Relaxed structures: R-3m GeSb2Te4(0001) on I41/a BaWO4(101)

5 cells of GeSb2Te4(0001) on 2 of BaWO4(101), with [10-10] along [11-1]; the film is strained by +2.0% and −3.8% in the plane and +1.2% along its normal. The learned potential PET-MAD placed the film on the substrate, for up to three pairs of terminations. DFT then relaxed up to 6 Å on each side of the interface, with the rest of the substrate held and the rest of the film rigid, and the same atoms of each slab alone.

The interface (16 Ba, 10 Ge, 64 O, 20 Sb, 40 Te and 16 W atoms), relaxed in r2SCAN+rVV10:
166
Lattice="-2.8045 6.8779 0 -8.4136 -6.8779 0 0 0 60.48" pbc="T T F"
O -6.673 -0.281 6.851
O -1.065 -0.281 6.851
Ba -8.337 1.78 6.965
Ba -2.728 1.78 6.965
O -4.987 -2.6 7.186
O -2.182 4.278 7.186
O -7.749 -3.771 7.746
O -4.944 3.107 7.746
W -5.565 -1.112 7.954
W -2.76 5.766 7.954
O -9.776 -0.011 8.221
O -4.167 -0.011 8.221
O -6.947 1.68 9.158
O -1.338 1.68 9.158
W -8.416 -4.022 9.36
W -5.611 2.856 9.36
O -6.338 -1.468 9.535
O -3.533 5.41 9.535
O -9.113 -2.562 10.113
O -3.504 -2.562 10.113
O -7.107 -4.632 10.41
O -4.302 2.246 10.41
Ba -8.409 -0.021 10.629
Ba -2.8 -0.021 10.629
Ba -5.609 -2.851 11.913
Ba -2.804 4.027 11.913
O -6.904 1.781 12.131
O -1.295 1.781 12.131
O -10.501 -0.281 12.418
O -4.892 -0.281 12.418
O -7.697 -1.322 12.883
O -2.088 -1.322 12.883
W -8.414 -5.718 13.194
W -5.609 1.16 13.194
O -7.118 -4.513 13.44
O -4.314 2.365 13.44
O -9.709 -2.912 14.227
O -4.1 -2.912 14.227
W -8.414 -1.707 14.474
W -2.804 -1.707 14.474
O -6.326 0.775 14.784
O -0.717 0.775 14.784
O -9.13 -0.266 15.249
O -3.521 -0.266 15.249
O -7.118 -2.328 15.536
O -4.314 4.55 15.536
Ba -5.609 -4.574 15.754
Ba -2.804 2.304 15.754
Ba -5.609 -0.564 17.035
Ba -2.804 6.314 17.035
O -9.709 -2.81 17.253
O -4.1 -2.81 17.253
O -7.697 -4.872 17.54
O -4.892 2.006 17.54
O -7.697 0.965 18.005
O -2.088 0.965 18.005
W -8.414 -3.431 18.315
W -5.609 3.447 18.315
O -7.118 -2.225 18.562
O -4.314 4.652 18.562
O -9.709 -0.625 19.349
O -4.1 -0.625 19.349
W -8.414 0.58 19.595
W -2.804 0.58 19.595
O -9.13 -3.816 19.906
O -6.326 3.062 19.906
O -6.326 -4.857 20.371
O -3.521 2.021 20.371
O -7.118 -0.041 20.658
O -1.509 -0.041 20.658
Ba -5.609 -2.287 20.876
Ba -2.804 4.591 20.876
Ba -8.413 -5.111 22.155
Ba -5.609 1.764 22.15
O -9.753 -0.52 22.411
O -4.147 -0.52 22.39
O -7.698 -2.57 22.668
O -4.892 4.308 22.683
O -4.856 -3.667 23.226
O -2.041 3.235 23.255
W -8.418 -1.126 23.435
W -2.816 -1.117 23.423
O -7.121 0.095 23.625
O -1.511 0.095 23.611
O -7.028 -5.133 24.528
O -4.209 1.734 24.518
W -5.645 -4.017 24.798
W -2.821 2.833 24.818
O -3.457 -1.393 25.043
O -9.064 -1.414 25.052
O -6.253 -2.524 25.527
O -3.417 4.289 25.63
Ba -5.663 -0.015 25.765
Ba -2.854 6.807 25.756
O -1.706 2.017 25.933
O -7.334 2.075 25.934
Te -9.905 -3.159 28.719
Te -2.103 -0.432 28.819
Te -9.321 0.963 28.813
Te -5.391 2.341 28.774
Te -5.974 -1.859 28.876
Sb -3.028 1.88 30.437
Sb -7.599 -3.675 30.543
Sb -6.889 0.451 30.515
Sb -2.434 5.953 30.476
Sb -3.597 -2.288 30.597
Te -5.126 -4.175 32.545
Te -8.482 -1.415 32.528
Te -4.54 -0.041 32.525
Te -0.626 1.318 32.564
Te -3.991 4.082 32.558
Ge -6.099 -1.924 34.233
Ge -2.173 -0.548 34.233
Ge -9.465 0.827 34.233
Ge -5.538 2.203 34.233
Ge -1.612 3.578 34.233
Te -7.605 -3.77 35.938
Te -3.679 -2.394 35.938
Te -7.044 0.357 35.938
Te -3.118 1.733 35.938
Te -2.557 5.859 35.938
Sb -8.549 -1.49 37.969
Sb -4.623 -0.114 37.969
Sb -0.696 1.261 37.969
Sb -7.988 2.637 37.969
Sb -4.062 4.012 37.969
Te -6.138 -1.972 39.684
Te -2.212 -0.597 39.684
Te -9.504 0.779 39.684
Te -5.578 2.155 39.684
Te -1.651 3.53 39.684
Te -7.56 -3.704 42.694
Te -3.633 -2.329 42.694
Te -6.999 0.423 42.694
Te -3.072 1.798 42.694
Te -2.511 5.925 42.694
Sb -5.148 -4.191 44.409
Sb -8.513 -1.44 44.409
Sb -4.587 -0.064 44.409
Sb -0.66 1.311 44.409
Sb -4.026 4.062 44.409
Te -6.091 -1.908 46.441
Te -2.164 -0.533 46.441
Te -9.456 0.843 46.441
Te -5.53 2.218 46.441
Te -1.603 3.594 46.441
Ge -7.595 -3.758 48.144
Ge -3.669 -2.382 48.144
Ge -7.034 0.369 48.144
Ge -3.108 1.744 48.144
Ge -2.547 5.871 48.144
Te -8.576 -1.525 49.814
Te -4.65 -0.149 49.814
Te -0.724 1.227 49.814
Te -8.015 2.602 49.814
Te -4.089 3.978 49.814
Sb -6.185 -2.029 51.847
Sb -2.259 -0.653 51.847
Sb -9.551 0.722 51.847
Sb -5.624 2.098 51.847
Sb -1.698 3.473 51.847
Te -7.709 -3.901 53.56
Te -3.783 -2.526 53.56
Te -7.148 0.225 53.56
Te -3.222 1.601 53.56
Te -2.661 5.728 53.56

The strained slab of R-3m GeSb2Te4(0001) alone (10 Ge, 20 Sb and 40 Te atoms), relaxed in r2SCAN+rVV10:
70
Lattice="-2.8045 6.8779 0 -8.4136 -6.8779 0 0 0 38.4" pbc="T T F"
Te -9.894 -3.172 6.823
Te -5.967 -1.797 6.822
Te -2.041 -0.421 6.823
Te -9.333 0.955 6.822
Te -5.406 2.33 6.823
Sb -7.501 -3.654 8.531
Sb -3.575 -2.278 8.531
Sb -6.94 0.473 8.53
Sb -3.013 1.848 8.531
Sb -2.453 5.975 8.531
Te -5.105 -4.171 10.557
Te -8.47 -1.42 10.557
Te -4.544 -0.044 10.557
Te -0.618 1.331 10.557
Te -3.983 4.082 10.557
Ge -6.088 -1.925 12.246
Ge -2.161 -0.549 12.246
Ge -9.453 0.826 12.246
Ge -5.527 2.202 12.246
Ge -1.601 3.577 12.246
Te -7.594 -3.771 13.951
Te -3.667 -2.395 13.951
Te -7.033 0.356 13.951
Te -3.107 1.732 13.951
Te -2.546 5.859 13.951
Sb -8.537 -1.491 15.981
Sb -4.611 -0.115 15.981
Sb -0.685 1.26 15.981
Sb -7.977 2.636 15.981
Sb -4.05 4.011 15.981
Te -6.127 -1.973 17.696
Te -2.201 -0.598 17.696
Te -9.492 0.778 17.696
Te -5.566 2.154 17.696
Te -1.64 3.529 17.696
Te -7.548 -3.705 20.706
Te -3.622 -2.329 20.706
Te -6.987 0.422 20.706
Te -3.061 1.797 20.706
Te -2.5 5.924 20.706
Sb -5.136 -4.192 22.422
Sb -8.502 -1.441 22.422
Sb -4.575 -0.065 22.422
Sb -0.649 1.31 22.422
Sb -4.014 4.061 22.422
Te -6.079 -1.909 24.453
Te -2.153 -0.534 24.453
Te -9.445 0.842 24.453
Te -5.518 2.217 24.453
Te -1.592 3.593 24.453
Ge -7.583 -3.759 26.157
Ge -3.657 -2.383 26.157
Ge -7.023 0.368 26.157
Ge -3.096 1.743 26.157
Ge -2.535 5.87 26.157
Te -8.565 -1.526 27.827
Te -4.638 -0.15 27.827
Te -0.712 1.226 27.827
Te -8.004 2.601 27.827
Te -4.077 3.977 27.827
Sb -6.174 -2.03 29.86
Sb -2.247 -0.654 29.86
Sb -9.539 0.721 29.86
Sb -5.613 2.097 29.86
Sb -1.687 3.472 29.86
Te -7.697 -3.902 31.572
Te -3.771 -2.527 31.572
Te -7.136 0.224 31.572
Te -3.21 1.6 31.572
Te -2.649 5.727 31.572
